Relaxed structures from a DFT study of an O vacancy near the interface of amorphous SiO2 on amorphous InGaZnO4 (model 2)

They can include metastable forms and reference structures, such as a clean host or a free molecule. Learned potentials proposed many of the starting structures, and made any amorphous part.

A reaction's end (Ga20H2In20O149Si35Zn20, charge +2), relaxed in r2SCAN:
246
Lattice="11 0 0 0 11 0 0 0 26.7144" pbc="T T T"
In 8.402 5.74 0.044
In 10.97 9.022 0.027
Zn 9.04 1.15 0.238
O 7.001 1.435 0.229
O 3.525 9.031 0.155
Zn 10.791 3.499 0.529
O 7.241 3.927 0.553
O 6.719 6.867 0.706
O 6.79 9.438 0.903
Zn 5.887 0.115 0.965
O 9.733 10.54 1.019
Ga 2.538 10.486 1.083
Zn 2.65 7.537 1.202
O 9.727 7.811 1.276
O 3.933 6.2 1.644
Zn 2.459 2.477 1.678
O 4.211 0.054 1.786
O 1.416 9.147 1.786
O 9.633 2.43 1.853
O 1.111 4.036 1.929
O 9.111 5.304 2.048
O 1.64 0.818 2.173
Zn 10.722 6.548 2.274
In 8.479 9.204 2.256
Zn 10.602 0.648 2.443
In 5.712 6.603 2.515
In 7.879 3.385 2.568
O 3.546 3.251 3.017
O 1.474 6.797 2.962
In 2.817 5.172 3.099
O 7.436 7.603 3.415
Ga 4.523 10.262 3.447
O 6.644 1.967 3.455
In 10.992 3.485 3.568
O 6.753 5.042 3.596
Ga 1.58 8.583 3.588
O 8.936 10.741 3.598
O 3.486 8.748 3.701
Ga 8.501 5.974 3.752
O 6.315 10.16 3.754
Zn 4.849 2.352 4.073
Zn 1.958 0.845 4.263
O 0.184 1.605 4.286
O 9.179 4.074 4.347
O 4.428 6.232 4.369
O 10.036 6.78 4.381
Ga 7.372 0.574 4.491
O 3.874 0.589 4.556
O 0.924 10.008 4.604
O 1.536 4.569 5.002
Zn 6.767 8.593 5.031
Zn 10.12 0.071 5.15
Ga 5.736 5.145 5.27
Ga 3.662 7.679 5.37
O 1.711 7.771 5.55
O 8.676 1.33 5.666
O 4.582 3.651 5.661
In 0.318 6.133 5.884
O 4.96 8.929 5.996
Ga 2.761 3.642 6.128
O 8 9.626 6.112
O 6.61 6.727 6.158
O 6.19 1.003 6.281
O 2.373 1.837 6.311
In 9.077 3.256 6.322
O 7.074 4.224 6.312
Ga 1.124 9.459 6.425
In 4.41 10.973 6.553
O 0.013 10.922 6.942
O 9.592 5.277 7.005
O 3.815 6.609 6.955
Zn 6.081 2.775 7.182
Ga 7.789 5.752 7.198
Ga 0.873 1.493 7.344
O 2.696 9.917 7.262
Zn 7.939 0.651 7.36
O 10.865 2.991 7.446
Zn 5.296 7.589 7.546
H 0.262 8.528 7.68
H 9.615 7.483 7.758
Ga 7.807 9.059 7.781
O 2.674 4.171 7.914
O 8.054 2.488 8.126
O 0.936 6.179 8.065
O 8.715 7.433 8.106
Ga 2.862 6.015 8.392
O 4.369 0.725 8.607
Zn 0.008 4.528 8.597
O 6.277 8.617 8.724
Zn 3.379 2.631 8.827
O 8.284 10.45 8.863
O 5.441 3.193 8.963
O 7.237 5.528 8.98
O 1.663 1.382 9.079
Ga 0.695 7.866 9.239
In 2.723 10.473 9.222
O 2.513 7.642 9.577
O 4.275 5.911 9.705
Ga 8.655 2.728 9.811
Ga 5.73 4.787 9.841
Ga 8.777 6.201 9.87
O 0.65 9.724 10.004
Zn 9.831 10.561 9.984
O 9.518 4.441 10.143
O 9.988 1.52 10.167
O 10.317 7.231 10.249
In 5.364 1.447 10.375
Ga 0.704 1.993 10.554
In 6.87 8.937 10.662
O 3.683 2.634 10.795
O 1.065 3.804 10.818
O 7.384 2.18 11.082
Ga 3.642 7.121 11.107
O 3.37 10.607 11.142
O 7.901 7.104 11.224
O 6.023 10.719 11.382
O 8.72 9.753 11.55
Ga 2.765 3.906 11.661
O 5.978 4.773 11.668
O 5.297 7.939 11.818
Zn 10.622 4.656 11.936
In 1.488 10.092 11.934
O 0.898 1.114 12.143
O 3.049 5.675 12.203
In 9.637 7.96 12.337
O 2.7 8.257 12.341
In 7.64 0.461 12.47
Zn 6.922 3.413 12.659
O 10.797 6.312 12.817
In 6.687 6.382 12.82
In 4.32 9.694 12.831
Zn 1.468 7.037 13.243
O 2.569 3.431 13.42
O 0.275 9.048 13.414
O 6.191 1.867 13.482
O 8.059 4.754 13.538
O 10.322 3.498 13.605
O 9.046 0.756 13.841
In 0.916 2.131 13.931
O 8.128 7.595 13.853
O 2.413 10.46 13.919
O 5.593 10.509 14.203
In 3.445 5.073 14.292
O 5.242 6.259 14.39
Si 9.158 4.125 14.592
Si 1.106 9.843 14.627
Si 5.595 1.033 14.763
O 0.152 0.077 15.086
O 2.147 6.496 15.109
Si 9.503 0.012 15.173
O 4.127 1.574 15.193
O 8.918 9.53 15.31
O 8.298 3.04 15.429
Si 8.132 8.137 15.388
O 3.984 8.243 15.625
O 1.625 2.523 15.748
O 9.831 5.064 15.742
Si 5.267 7.255 15.718
O 6.564 8.173 15.805
O 1.386 8.878 15.87
O 6.567 1.204 16.055
Si 2.502 7.741 16.12
Si 3.153 2.426 16.151
O 3.873 3.993 16.168
O 9.142 0.802 16.517
Si 7.959 1.895 16.517
O 8.854 7.275 16.52
O 5.079 6.221 16.942
Si 9.384 5.866 17.091
Si 4.637 4.754 17.453
O 3.163 1.919 17.664
O 2.577 7.464 17.684
O 5.906 3.906 17.883
O 8.21 5.1 17.893
O 7.97 2.46 18.018
O 10.555 6.177 18.155
O 0.74 0.752 18.401
Si 7.392 3.867 18.537
O 3.61 4.842 18.663
Si 2.009 1.742 18.786
O 1.389 3.162 19.241
Si 2.573 7.891 19.255
O 9.859 9.746 19.25
O 2.986 9.429 19.49
Si 10.841 0.027 19.562
Si 10.839 6.528 19.726
O 1.115 7.509 19.806
O 2.885 1.06 19.966
O 7.385 3.894 20.141
O 3.636 7.016 20.08
Si 3.771 5.421 20.183
O 9.903 1.111 20.342
O 9.662 7.399 20.436
O 0.098 5.113 20.491
Si 2.543 10.592 20.543
Si 1.231 3.956 20.645
Si 9.268 8.965 20.596
O 0.945 10.495 20.635
O 5.228 5.173 20.748
O 7.674 9.027 20.947
O 2.621 4.699 21.043
Si 6.497 4.44 21.386
Si 9.366 0.567 21.783
O 0.953 2.822 21.765
O 9.796 9.954 21.83
O 7.744 0.518 21.881
O 3.163 10.492 22.003
O 7.325 5.504 22.24
Si 7.21 9.992 22.199
O 5.934 3.22 22.28
O 5.619 9.852 22.299
O 10.012 1.485 22.943
Si 4.389 10.596 23.022
Si 0.438 2.229 23.164
O 4.888 1.081 23.401
O 9.611 4.965 23.371
O 8.845 7.392 23.366
Si 8.263 5.876 23.496
Si 5.338 2.603 23.625
O 7.804 9.705 23.694
O 1.367 1.185 24.015
O 0.463 3.449 24.216
O 3.985 3.354 24.185
O 0.939 5.986 24.258
Si 8.861 8.669 24.358
O 3.881 9.905 24.386
Si 10.775 4.873 24.458
O 6.474 2.768 24.788
O 3.204 7.332 24.82
O 10.286 9.216 24.822
O 7.551 5.614 24.897
Si 2.042 6.347 25.383
O 5.575 8.3 25.447
Si 3.995 8.643 25.369
Si 1.204 1.237 25.634
Si 3.469 3.503 25.703
O 8.169 8.17 25.776
O 2.738 4.928 25.907
O 10.236 4.891 26.016
O 10.787 1.804 26.197
O 2.39 2.325 26.239
O 1.516 10.781 26.262
Si 6.364 2.876 26.399
Si 6.745 8.222 26.522
O 1.276 7.112 26.593
O 4.753 3.154 26.689

A reaction's end (Ga20H2In20O149Si35Zn20, charge +2), relaxed in r2SCAN:
246
Lattice="11 0 0 0 11 0 0 0 26.7144" pbc="T T T"
In 8.401 5.74 0.043
In 10.984 9.022 0.024
O 3.563 9.013 0.141
Zn 9.046 1.157 0.217
O 7.012 1.437 0.204
Zn 10.797 3.503 0.54
O 7.255 3.926 0.545
O 6.725 6.867 0.732
Zn 5.901 0.116 0.935
O 6.803 9.439 0.891
Ga 2.575 10.487 1.035
O 9.735 10.547 1.004
Zn 2.688 7.511 1.165
O 9.759 7.831 1.31
Zn 2.459 2.53 1.64
O 3.946 6.187 1.683
O 1.462 9.145 1.739
O 4.232 0.042 1.77
O 9.644 2.433 1.849
O 1.104 4.066 1.95
O 1.644 0.845 2.082
O 9.103 5.319 2.067
Zn 10.728 6.549 2.303
In 8.489 9.224 2.258
Zn 10.61 0.669 2.411
In 7.907 3.416 2.563
In 5.722 6.624 2.551
O 3.516 3.242 3.044
O 1.484 6.801 2.992
In 2.835 5.182 3.157
O 6.662 2.004 3.425
O 7.454 7.627 3.443
Ga 4.567 10.267 3.441
Ga 1.659 8.588 3.521
In 0.006 3.518 3.607
O 6.763 5.061 3.631
O 8.991 10.748 3.613
O 3.549 8.733 3.683
O 6.37 10.2 3.718
Ga 8.5 5.973 3.785
Zn 2.011 0.885 4.088
Zn 4.88 2.399 4.08
O 0.251 1.624 4.278
O 9.178 4.048 4.373
O 4.455 6.245 4.411
O 10.042 6.763 4.411
O 3.879 0.624 4.491
Ga 7.4 0.629 4.46
O 1.053 10.057 4.488
Zn 6.761 8.648 5.025
Zn 10.185 0.141 5.149
O 1.546 4.581 5.051
Ga 5.765 5.164 5.326
Ga 3.709 7.702 5.41
O 1.74 7.813 5.602
O 8.685 1.274 5.706
O 4.579 3.682 5.681
H 10.066 8.284 5.941
In 0.316 6.148 5.951
O 4.989 8.995 5.954
O 6.161 1.071 6.184
Ga 2.762 3.629 6.189
O 6.68 6.752 6.199
O 7.956 9.646 6.192
O 7.114 4.248 6.347
Ga 1.361 9.578 6.268
O 2.492 1.798 6.446
In 9.086 3.195 6.374
In 4.328 0.154 6.534
H 10.346 8.393 6.636
O 0.109 10.8 6.904
O 9.661 5.192 7.035
O 3.901 6.666 7.007
Zn 6.099 2.802 7.208
Ga 7.857 5.762 7.281
O 2.792 9.905 7.311
Zn 7.751 0.532 7.357
O 10.903 2.892 7.441
Ga 0.947 1.386 7.465
Zn 5.481 7.689 7.48
Ga 8.237 8.898 7.751
O 2.565 4.223 7.946
O 7.998 2.36 8.137
O 0.948 6.358 8.133
O 8.669 7.282 8.278
Ga 2.906 6.052 8.396
O 4.545 0.589 8.626
Zn 0.049 4.49 8.581
Zn 3.285 2.591 8.895
O 5.317 3.173 8.921
O 8.114 10.252 8.933
O 7.182 5.385 9.014
O 5.525 8.689 9.04
O 1.706 1.383 9.141
In 3.655 9.724 9.215
Ga 0.705 7.724 9.529
O 2.591 7.744 9.634
Ga 8.623 2.675 9.819
O 4.16 5.81 9.803
Ga 5.659 4.725 9.868
Ga 8.733 6.14 9.886
O 0.368 9.503 10.007
O 9.961 1.447 10.107
O 9.499 4.362 10.115
Zn 9.682 10.522 10.117
In 5.361 1.441 10.385
Ga 0.671 1.966 10.531
O 10.377 6.932 10.454
In 6.833 8.92 10.622
O 3.707 2.628 10.842
O 1.042 3.789 10.835
O 7.353 2.141 11.096
O 3.402 10.493 11.091
Ga 3.688 7.055 11.218
O 7.862 7.095 11.21
O 5.973 10.694 11.393
O 8.626 9.704 11.629
Ga 2.738 3.866 11.689
O 5.944 4.744 11.69
In 1.487 10.082 11.728
Zn 10.617 4.692 11.936
O 5.287 7.902 11.927
O 0.865 1.071 12.109
O 3.003 5.631 12.269
In 9.618 7.913 12.376
O 2.655 8.209 12.351
In 7.513 0.38 12.58
Zn 6.94 3.392 12.657
In 6.682 6.355 12.83
In 4.277 9.676 12.881
O 10.749 6.265 12.994
Zn 1.449 6.984 13.266
O 0.25 9.097 13.275
O 2.577 3.361 13.443
O 6.147 1.902 13.528
O 8.083 4.734 13.518
O 10.338 3.467 13.608
O 8.998 0.75 13.846
O 2.405 10.48 13.816
In 0.912 2.076 13.916
O 8.108 7.562 13.876
O 5.646 10.521 14.184
In 3.443 5.01 14.32
O 5.252 6.19 14.416
Si 1.095 9.838 14.492
Si 9.18 4.113 14.584
Si 5.595 1.033 14.799
O 0.145 0.055 15.025
O 2.158 6.439 15.133
Si 9.498 10.998 15.158
O 4.112 1.494 15.252
O 8.901 9.518 15.304
O 8.307 3.039 15.43
Si 8.12 8.12 15.401
O 3.985 8.224 15.569
O 9.835 5.053 15.747
Si 5.257 7.219 15.713
O 1.379 8.847 15.72
O 1.611 2.462 15.752
O 6.553 8.139 15.828
O 6.582 1.198 16.079
Si 2.495 7.738 16.069
Si 3.132 2.378 16.173
O 3.868 3.94 16.181
O 9.166 0.794 16.509
Si 7.984 1.89 16.516
O 8.863 7.276 16.532
O 5.024 6.21 16.953
Si 9.391 5.861 17.089
Si 4.626 4.726 17.454
O 2.548 7.544 17.649
O 3.148 1.908 17.698
O 5.915 3.902 17.873
O 8.214 5.104 17.897
O 7.992 2.46 18.019
O 10.56 6.173 18.157
O 0.727 0.76 18.426
Si 7.4 3.865 18.528
O 3.605 4.807 18.67
Si 1.992 1.75 18.814
Si 2.567 7.915 19.229
O 1.373 3.176 19.255
O 9.846 9.756 19.266
O 2.982 9.448 19.502
Si 10.831 0.032 19.581
Si 10.84 6.538 19.723
O 1.118 7.518 19.797
O 2.857 1.077 20.008
O 3.639 7.022 20.024
O 7.379 3.899 20.133
Si 3.767 5.429 20.171
O 9.896 1.114 20.369
O 9.665 7.406 20.441
O 0.091 5.131 20.505
Si 9.265 8.968 20.608
Si 2.53 10.597 20.562
Si 1.225 3.978 20.654
O 0.932 10.49 20.654
O 5.222 5.194 20.753
O 2.615 4.726 21.046
O 7.672 9.025 20.963
Si 6.492 4.448 21.374
Si 9.365 0.566 21.808
O 0.946 2.848 21.777
O 7.744 0.515 21.918
O 9.788 9.952 21.851
O 3.155 10.484 22.021
O 7.324 5.501 22.241
Si 7.212 9.985 22.217
O 5.931 3.221 22.262
O 5.619 9.853 22.301
O 10.016 1.487 22.965
Si 4.393 10.6 23.022
Si 0.439 2.24 23.169
O 4.887 1.087 23.399
O 9.604 4.949 23.384
O 8.852 7.377 23.375
Si 8.258 5.865 23.499
Si 5.344 2.608 23.61
O 7.794 9.683 23.716
O 1.381 1.198 24.006
O 3.995 3.366 24.17
O 0.466 3.451 24.235
O 0.935 5.987 24.251
Si 8.866 8.654 24.367
O 3.91 9.908 24.395
Si 10.773 4.873 24.466
O 6.482 2.777 24.773
O 3.213 7.331 24.795
O 10.288 9.21 24.826
O 7.542 5.608 24.9
Si 2.05 6.35 25.363
O 5.599 8.268 25.435
Si 4.023 8.629 25.351
Si 1.22 1.242 25.625
Si 3.483 3.513 25.687
O 8.189 8.14 25.793
O 2.752 4.938 25.896
O 10.241 4.9 26.028
O 10.807 1.803 26.205
O 2.405 2.337 26.227
O 1.542 10.777 26.226
Si 6.376 2.882 26.383
Si 6.756 8.209 26.527
O 1.294 7.113 26.58
O 4.766 3.165 26.677

A reaction's end (Ga20H2In20O149Si35Zn20, charge +2), relaxed in r2SCAN:
246
Lattice="11 0 0 0 11 0 0 0 26.7144" pbc="T T T"
In 8.399 5.76 0.04
In 10.997 9.028 0.027
Zn 9.045 1.162 0.225
O 7.003 1.444 0.217
O 3.523 9.049 0.173
O 7.264 3.932 0.538
Zn 10.781 3.525 0.559
O 6.715 6.876 0.717
Zn 5.883 0.129 0.947
O 6.784 9.45 0.889
O 9.762 10.545 0.969
Ga 2.548 10.511 1.122
Zn 2.658 7.562 1.234
O 9.758 7.818 1.281
Zn 2.43 2.528 1.678
O 3.95 6.242 1.692
O 4.234 0.04 1.818
O 9.639 2.436 1.847
O 1.434 9.183 1.854
O 1.083 4.066 1.976
O 9.102 5.32 2.059
O 1.646 0.853 2.201
In 8.486 9.221 2.205
Zn 10.736 6.535 2.282
Zn 10.597 0.68 2.418
In 7.914 3.428 2.559
In 5.737 6.637 2.553
O 3.518 3.279 3.03
O 1.485 6.823 2.974
In 2.831 5.213 3.147
O 6.649 2.04 3.449
O 7.474 7.637 3.412
Ga 4.568 10.266 3.484
O 8.889 10.846 3.451
In 0.025 3.454 3.641
O 6.782 5.068 3.615
Ga 1.585 8.582 3.644
Ga 8.514 5.995 3.773
O 3.472 8.804 3.816
O 6.363 10.19 3.786
Zn 4.849 2.393 4.047
Zn 1.959 0.889 4.279
O 0.159 1.547 4.336
O 9.194 4.041 4.375
O 4.46 6.253 4.408
O 10.064 6.764 4.384
O 3.88 0.62 4.542
Ga 7.382 0.662 4.457
O 0.833 9.978 4.725
O 1.544 4.587 5.02
Zn 6.948 8.662 5.074
Zn 10.019 10.855 5.057
Ga 5.787 5.154 5.297
Ga 3.765 7.713 5.444
O 4.62 3.663 5.645
O 1.757 7.721 5.59
O 8.739 1.204 5.72
In 0.29 6.135 5.935
O 8.542 9.449 5.934
O 5.119 8.989 5.972
Ga 2.81 3.674 6.114
O 6.694 6.722 6.129
O 6.253 0.971 6.229
O 2.411 1.855 6.274
In 9.07 3.188 6.348
O 7.114 4.217 6.347
In 4.412 0.025 6.525
Ga 1.228 9.368 6.45
O 9.622 5.265 7.043
O 3.969 6.709 7.033
Zn 6.138 2.743 7.205
Ga 7.81 5.761 7.285
O 2.784 9.811 7.265
O 0.212 10.91 7.272
Zn 7.875 0.475 7.385
Ga 1.013 1.631 7.44
O 10.882 3.031 7.433
H 10.789 8.537 7.357
Zn 5.614 7.702 7.484
Ga 9.037 8.827 7.541
O 2.67 4.221 7.872
O 8.032 2.34 8.129
O 0.988 6.301 8.14
H 0.245 10.604 8.209
O 8.371 7.334 8.31
Ga 2.938 6.044 8.369
O 4.513 0.573 8.575
Zn 10.961 4.597 8.602
O 8.398 10.129 8.709
Zn 3.343 2.681 8.909
O 5.351 3.132 8.917
O 7.194 5.284 9.03
O 1.748 1.516 9.115
O 5.463 8.671 9.056
In 3.634 9.708 9.194
Ga 0.722 7.779 9.435
O 2.596 7.75 9.604
Ga 8.62 2.716 9.813
O 4.146 5.771 9.808
Ga 8.709 6.177 9.847
Ga 5.655 4.689 9.886
O 0.457 9.629 9.869
O 9.99 1.503 10.081
O 9.514 4.409 10.129
Zn 9.689 10.586 10.138
O 10.325 7.096 10.334
In 5.331 1.403 10.365
Ga 0.696 2.029 10.522
In 6.92 8.9 10.457
O 3.754 2.685 10.854
O 1.063 3.834 10.86
O 7.357 2.151 11.079
O 3.438 10.559 11.057
Ga 3.716 7.062 11.188
O 7.866 7.097 11.206
O 6.031 10.661 11.292
O 8.641 9.718 11.558
Ga 2.758 3.905 11.699
O 5.934 4.754 11.707
In 1.517 10.123 11.688
O 5.305 7.903 11.895
Zn 10.601 4.673 11.952
O 0.882 1.104 12.082
O 3.017 5.668 12.282
In 9.62 7.934 12.339
O 2.665 8.246 12.286
In 7.489 0.368 12.554
Zn 6.948 3.401 12.645
In 6.682 6.38 12.818
In 4.308 9.666 12.818
O 10.777 6.3 12.899
Zn 1.484 6.989 13.209
O 0.258 9.129 13.211
O 2.596 3.382 13.447
O 6.142 1.911 13.505
O 8.097 4.743 13.509
O 10.345 3.468 13.613
O 8.976 0.722 13.819
O 2.421 10.493 13.774
In 0.938 2.087 13.905
O 8.127 7.579 13.861
O 5.663 10.532 14.123
In 3.465 5.027 14.325
O 5.268 6.206 14.417
Si 1.104 9.854 14.441
Si 9.179 4.113 14.583
Si 5.601 1.034 14.773
O 0.153 0.071 14.977
O 2.163 6.46 15.099
Si 9.507 10.996 15.134
O 4.124 1.488 15.253
O 8.941 9.507 15.315
O 8.297 3.041 15.421
Si 8.134 8.121 15.393
O 3.992 8.238 15.565
O 1.626 2.458 15.747
O 9.842 5.048 15.746
Si 5.266 7.237 15.711
O 1.38 8.862 15.669
O 6.563 8.159 15.812
O 6.596 1.175 16.049
Si 2.493 7.756 16.042
Si 3.145 2.38 16.172
O 3.878 3.945 16.176
O 9.185 0.804 16.481
Si 7.987 1.882 16.5
O 8.846 7.256 16.528
O 5.029 6.222 16.948
Si 9.395 5.852 17.092
Si 4.637 4.734 17.447
O 2.524 7.562 17.622
O 3.155 1.919 17.7
O 5.926 3.905 17.852
O 8.236 5.079 17.909
O 7.983 2.439 18.008
O 10.561 6.183 18.158
O 0.733 0.774 18.429
Si 7.402 3.846 18.526
O 3.62 4.807 18.665
Si 2.001 1.76 18.82
Si 2.564 7.925 19.206
O 1.385 3.184 19.267
O 9.844 9.775 19.269
O 2.979 9.458 19.48
Si 10.836 0.046 19.584
Si 10.842 6.548 19.724
O 1.124 7.523 19.791
O 2.867 1.08 20.011
O 3.649 7.036 19.986
O 7.358 3.872 20.131
Si 3.777 5.446 20.16
O 9.91 1.132 20.376
O 9.67 7.423 20.44
O 0.096 5.141 20.508
Si 9.267 8.985 20.613
Si 2.536 10.597 20.556
Si 1.236 3.992 20.663
O 5.231 5.22 20.748
O 0.938 10.495 20.651
O 2.624 4.751 21.041
O 7.674 9.047 20.974
Si 6.487 4.45 21.372
Si 9.378 0.583 21.816
O 0.97 2.864 21.795
O 7.755 0.538 21.924
O 9.797 9.968 21.854
O 3.162 10.466 22.012
O 7.346 5.49 22.228
Si 7.219 10.01 22.23
O 5.901 3.246 22.274
O 5.628 9.876 22.335
O 10.036 1.5 22.972
Si 4.381 10.612 23.034
Si 0.458 2.254 23.187
O 4.85 1.112 23.392
O 9.621 4.971 23.389
O 8.835 7.392 23.366
Si 8.264 5.872 23.494
Si 5.318 2.626 23.621
O 7.813 9.712 23.723
O 1.391 1.21 24.039
O 3.977 3.386 24.2
O 0.48 3.47 24.246
O 0.94 6.009 24.285
Si 8.868 8.662 24.366
O 3.882 9.938 24.412
Si 10.781 4.889 24.479
O 6.464 2.776 24.778
O 3.196 7.361 24.829
O 10.301 9.189 24.824
O 7.545 5.613 24.893
Si 2.047 6.372 25.403
O 5.568 8.306 25.449
Si 3.99 8.667 25.384
Si 1.219 1.261 25.657
Si 3.477 3.533 25.721
O 8.17 8.158 25.785
O 2.748 4.959 25.937
O 10.24 4.914 26.037
O 10.802 1.828 26.214
O 2.401 2.354 26.266
O 1.535 10.807 26.293
Si 6.373 2.889 26.389
Si 6.738 8.223 26.52
O 1.289 7.14 26.619
O 4.768 3.181 26.697

A reaction's end (Ga20H2In20O149Si35Zn20, charge +2), relaxed in r2SCAN:
246
Lattice="11 0 0 0 11 0 0 0 26.7144" pbc="T T T"
In 0.005 9.012 0.03
In 8.406 5.752 0.055
O 3.565 9.026 0.139
Zn 9.059 1.144 0.23
O 7.02 1.43 0.197
O 7.274 3.919 0.534
Zn 10.781 3.506 0.557
O 6.724 6.872 0.741
Zn 5.905 0.124 0.944
O 6.806 9.442 0.907
O 9.761 10.529 0.994
Ga 2.586 10.488 1.066
Zn 2.7 7.524 1.174
O 9.773 7.81 1.304
Zn 2.423 2.528 1.65
O 3.96 6.213 1.698
O 4.256 0.004 1.809
O 1.487 9.134 1.768
O 9.639 2.425 1.857
O 1.081 4.064 1.971
O 1.653 0.833 2.12
O 9.095 5.315 2.08
Zn 10.729 6.53 2.322
In 8.503 9.206 2.251
Zn 10.603 0.658 2.434
In 7.909 3.424 2.561
In 5.733 6.641 2.579
O 3.517 3.253 3.011
O 1.484 6.793 3.011
In 2.84 5.188 3.159
O 6.651 2.003 3.41
O 7.471 7.628 3.454
Ga 4.599 10.239 3.483
O 8.971 10.786 3.545
In 0.012 3.475 3.639
O 6.765 5.051 3.633
Ga 1.654 8.569 3.555
Ga 8.5 5.976 3.804
O 3.54 8.737 3.763
O 6.395 10.173 3.799
Zn 4.86 2.384 4.036
Zn 1.991 0.842 4.143
O 0.221 1.575 4.31
Ga 7.409 0.648 4.436
O 9.183 4.049 4.392
O 4.438 6.227 4.421
O 10.048 6.761 4.415
O 3.888 0.612 4.505
O 1.004 10.014 4.526
O 1.543 4.559 5.049
Zn 6.935 8.658 5.132
Zn 10.104 0.004 5.156
Ga 5.756 5.131 5.318
Ga 3.746 7.698 5.45
O 4.588 3.633 5.638
O 8.683 1.272 5.694
O 1.727 7.781 5.654
In 0.297 6.133 5.941
O 5.061 8.997 5.983
Ga 2.78 3.592 6.141
O 6.666 6.712 6.14
O 8.398 9.52 6.118
O 6.21 0.977 6.255
Ga 1.303 9.531 6.311
O 2.452 1.771 6.396
In 9.052 3.205 6.379
O 7.085 4.214 6.381
In 4.352 0.092 6.526
O 0.079 10.812 6.929
O 3.957 6.674 7.033
O 9.612 5.258 7.08
Zn 7.842 0.41 7.336
Zn 6.142 2.725 7.259
Ga 7.787 5.763 7.306
O 2.767 9.894 7.307
Ga 0.9 1.427 7.385
O 10.89 2.944 7.418
Zn 5.587 7.712 7.484
Ga 9.047 8.857 7.658
H 10.723 8.463 7.758
O 2.685 4.119 7.913
O 8.028 2.303 8.145
O 1.012 6.19 8.119
Ga 2.938 5.95 8.341
O 8.29 7.346 8.332
O 4.457 0.637 8.616
Zn 10.994 4.495 8.601
Zn 3.284 2.453 8.83
O 8.321 10.133 8.825
O 5.342 3.14 8.964
O 1.593 1.27 9.111
O 7.201 5.255 9.061
O 5.453 8.68 9.061
Ga 0.675 7.76 9.243
In 3.655 9.72 9.211
H 0.868 10.48 9.351
O 2.516 7.821 9.573
Ga 8.566 2.785 9.819
O 4.122 5.81 9.799
Ga 8.717 6.218 9.842
Ga 5.633 4.713 9.887
O 0.453 9.803 9.936
O 9.516 4.462 10.127
O 9.934 1.596 10.18
Zn 9.585 10.723 10.19
O 10.306 7.256 10.285
In 5.326 1.451 10.408
In 6.958 8.95 10.414
Ga 0.685 2.016 10.526
O 3.616 2.597 10.8
O 1.044 3.827 10.802
O 7.33 2.197 11.104
O 3.45 10.553 11.088
Ga 3.673 7.089 11.168
O 7.865 7.129 11.206
O 6.041 10.683 11.296
Ga 2.745 3.911 11.648
O 8.65 9.755 11.61
O 5.87 4.769 11.72
In 1.565 10.151 11.809
Zn 10.586 4.669 11.924
O 5.285 7.909 11.88
O 0.878 1.118 12.108
O 2.978 5.678 12.245
In 9.61 7.962 12.346
O 2.663 8.259 12.303
In 7.478 0.393 12.586
Zn 6.92 3.434 12.658
O 10.765 6.312 12.839
In 6.661 6.409 12.798
In 4.349 9.653 12.827
Zn 1.462 7.001 13.202
O 0.267 9.124 13.263
O 2.588 3.399 13.409
O 6.114 1.936 13.509
O 8.074 4.77 13.503
O 10.331 3.505 13.602
O 8.985 0.768 13.827
O 2.429 10.48 13.841
In 0.919 2.129 13.907
O 8.118 7.586 13.863
O 5.673 10.555 14.137
In 3.453 5.041 14.292
O 5.251 6.222 14.407
Si 1.098 9.858 14.505
Si 9.161 4.145 14.572
Si 5.584 1.061 14.781
O 0.144 0.083 15.008
Si 9.495 0.024 15.14
O 2.151 6.473 15.085
O 4.101 1.505 15.246
O 8.906 9.541 15.293
O 8.292 3.065 15.413
Si 8.123 8.143 15.388
O 3.98 8.244 15.572
O 1.614 2.508 15.74
O 9.821 5.087 15.73
Si 5.257 7.243 15.709
O 1.365 8.864 15.733
O 6.552 8.168 15.808
O 6.577 1.219 16.056
Si 2.487 7.75 16.054
Si 3.133 2.408 16.165
O 3.873 3.966 16.165
O 9.163 0.823 16.488
Si 7.977 1.914 16.501
O 8.856 7.303 16.529
O 5.035 6.229 16.946
Si 9.381 5.884 17.083
Si 4.629 4.746 17.444
O 2.539 7.527 17.631
O 3.144 1.931 17.686
O 5.912 3.912 17.861
O 8.203 5.122 17.884
O 7.99 2.479 18.004
O 10.551 6.182 18.153
O 0.731 0.771 18.42
Si 7.395 3.881 18.521
O 3.61 4.821 18.662
Si 1.996 1.76 18.811
Si 2.567 7.916 19.209
O 1.379 3.181 19.262
O 9.853 9.765 19.264
O 2.978 9.452 19.468
Si 10.838 0.041 19.579
Si 10.841 6.543 19.719
O 1.121 7.52 19.785
O 2.872 1.077 19.991
O 3.644 7.034 20.008
O 7.375 3.91 20.125
Si 3.773 5.442 20.164
O 9.907 1.123 20.369
O 9.671 7.414 20.439
O 0.095 5.137 20.5
Si 2.542 10.596 20.543
Si 9.275 8.977 20.609
O 0.945 10.497 20.645
Si 1.232 3.987 20.66
O 5.227 5.209 20.75
O 2.621 4.741 21.041
O 7.684 9.034 20.968
Si 6.492 4.454 21.373
Si 9.378 0.574 21.81
O 0.961 2.86 21.788
O 9.804 9.961 21.848
O 7.757 0.523 21.919
O 3.176 10.472 21.996
O 7.332 5.495 22.246
Si 7.227 9.993 22.225
O 5.922 3.227 22.256
O 5.636 9.853 22.311
O 10.03 1.493 22.965
Si 4.399 10.598 23.014
Si 0.452 2.246 23.18
O 4.884 1.09 23.385
O 9.614 4.959 23.393
O 8.845 7.383 23.378
Si 8.262 5.867 23.507
Si 5.343 2.609 23.606
O 7.816 9.697 23.721
O 1.39 1.201 24.02
O 3.997 3.363 24.177
O 0.471 3.455 24.246
O 0.948 5.987 24.264
Si 8.874 8.654 24.376
O 3.906 9.908 24.384
Si 10.78 4.878 24.478
O 6.488 2.772 24.763
O 3.227 7.332 24.801
O 10.305 9.191 24.83
O 7.547 5.611 24.909
Si 2.066 6.35 25.372
O 5.605 8.287 25.44
Si 4.027 8.637 25.352
Si 1.228 1.244 25.64
Si 3.495 3.513 25.698
O 8.19 8.15 25.801
O 2.768 4.94 25.909
O 10.245 4.906 26.039
O 10.815 1.807 26.216
O 2.412 2.34 26.241
O 1.556 10.784 26.25
Si 6.391 2.877 26.375
Si 6.756 8.216 26.537
O 1.311 7.116 26.588
O 4.783 3.16 26.676
